Relaxed structures: GaAs/Al0.625Ga0.375As0.625P0.375 on GaAs(001)

Each layer is strained to the substrate's lattice, and an alloy is one quasirandom cell.

Bulk Al0.625Ga0.375As0.625P0.375, strained in its (001) plane (10 Al, 10 As, 6 Ga and 6 P atoms), relaxed in r2SCAN+rVV10:
32
Lattice="7.9917 0 0 0 7.9917 0 0 0 11.0287" pbc="T T T"
Ga 3.993 4.002 0.612
Ga 0.002 4.049 0.651
Al 7.944 7.941 0.701
Al 4.042 7.986 0.656
As 2.011 4.008 2.044
As 5.98 4.01 2.047
As 2.011 7.976 2.033
P 5.978 7.975 2.044
Ga 5.991 1.947 3.399
Al 2.001 1.99 3.422
Ga 5.945 6.043 3.445
Ga 2.047 5.997 3.463
As 0 1.983 4.826
As 3.996 1.985 4.83
As 0 6.008 4.826
P 3.995 6.01 4.825
Al 3.999 4.05 6.167
Al 7.989 3.998 6.216
Al 3.954 7.941 6.214
Al 0.045 7.989 6.262
As 2.014 4.011 7.609
As 5.978 4.009 7.601
P 2.015 7.977 7.61
As 5.979 7.981 7.6
Al 2.049 1.953 8.965
Al 5.943 2 8.992
Al 2.001 6.039 9.009
Ga 5.992 5.995 9.027
As 0 1.982 10.34
P 3.995 1.983 10.345
P 4 6.007 10.339
P 7.989 6.011 10.337

A superlattice of the two layers (13 Al, 40 As, 35 Ga and 8 P atoms), relaxed in r2SCAN:
96
Lattice="7.9917 0 0 0 7.9917 0 0 0 33.4955" pbc="T T T"
Ga 4.009 4.035 0.687
Ga 7.979 3.999 0.713
Ga 3.999 7.953 0.699
Ga 7.988 7.988 0.728
As 2.005 4.003 2.102
As 5.987 4.004 2.124
As 2.005 7.985 2.12
As 5.986 7.984 2.126
Ga 2.006 2.002 3.518
Ga 5.985 1.998 3.526
Ga 1.998 5.991 3.532
Ga 5.993 5.994 3.54
As 0.002 2 4.928
As 3.994 2 4.943
As 0.002 5.993 4.944
As 3.994 5.992 4.946
Ga 0.001 0.003 6.347
Ga 0 3.993 6.349
Ga 3.995 0.001 6.353
Ga 3.995 3.995 6.355
As 1.997 0.001 7.764
As 5.995 0.001 7.764
As 1.996 3.995 7.764
As 5.995 3.995 7.764
Ga 1.997 1.998 9.176
Ga 5.994 1.999 9.178
Ga 1.997 5.994 9.175
Ga 5.994 5.993 9.177
As 0.002 1.999 10.588
As 3.994 1.999 10.588
As 0.002 5.993 10.589
As 3.994 5.993 10.59
Ga 0.001 0 11.997
Ga 3.995 0.002 11.999
Ga 0.004 3.996 12.002
Ga 3.991 3.994 12.005
As 1.996 0.002 13.412
As 5.995 0.002 13.406
As 1.996 3.994 13.427
As 5.995 3.993 13.404
Ga 1.991 1.991 14.838
Ga 5.999 2.001 14.819
Ga 1.998 6 14.829
Ga 5.993 5.99 14.808
As 4.006 1.986 16.234
As 4.008 6.005 16.231
As 7.979 6.008 16.231
As 7.98 1.988 16.255
Ga 4.002 3.996 17.62
Ga 7.985 4.012 17.635
Al 4.042 7.99 17.662
Al 7.943 7.98 17.678
As 2.005 4.001 19.03
As 2.004 7.985 19.021
P 5.985 7.983 19.037
As 5.986 4.001 19.05
Ga 5.991 1.945 20.404
Al 2.001 1.992 20.418
Ga 2.039 5.996 20.446
Ga 5.953 6.044 20.431
As 0.004 1.982 21.823
As 3.994 1.985 21.824
As 0.002 6.009 21.819
P 3.994 6.012 21.803
Al 7.989 3.999 23.204
Al 3.998 4.053 23.152
Al 3.954 7.939 23.199
Al 0.047 7.988 23.251
As 2.015 4.011 24.591
As 5.977 4.009 24.583
P 2.016 7.976 24.593
As 5.98 7.981 24.582
Al 2.049 1.952 25.943
Al 5.944 1.999 25.971
Al 2.002 6.039 25.987
Ga 5.992 5.996 26.006
As 0.002 1.982 27.317
P 3.994 1.981 27.317
P 0 6.013 27.313
P 3.997 6.008 27.315
Ga 3.991 4 28.609
Ga 0.005 4.052 28.654
Al 7.945 7.94 28.705
Al 4.04 7.985 28.657
As 2.014 4.01 30.049
As 5.978 4.011 30.034
As 2.013 7.973 30.039
P 5.976 7.972 30.044
Al 2 1.989 31.42
Ga 5.991 1.953 31.383
Ga 5.935 6.035 31.438
Ga 2.058 5.996 31.474
As 4.004 1.992 32.81
As 7.983 1.991 32.807
P 4.006 6.001 32.831
As 7.983 5.999 32.807
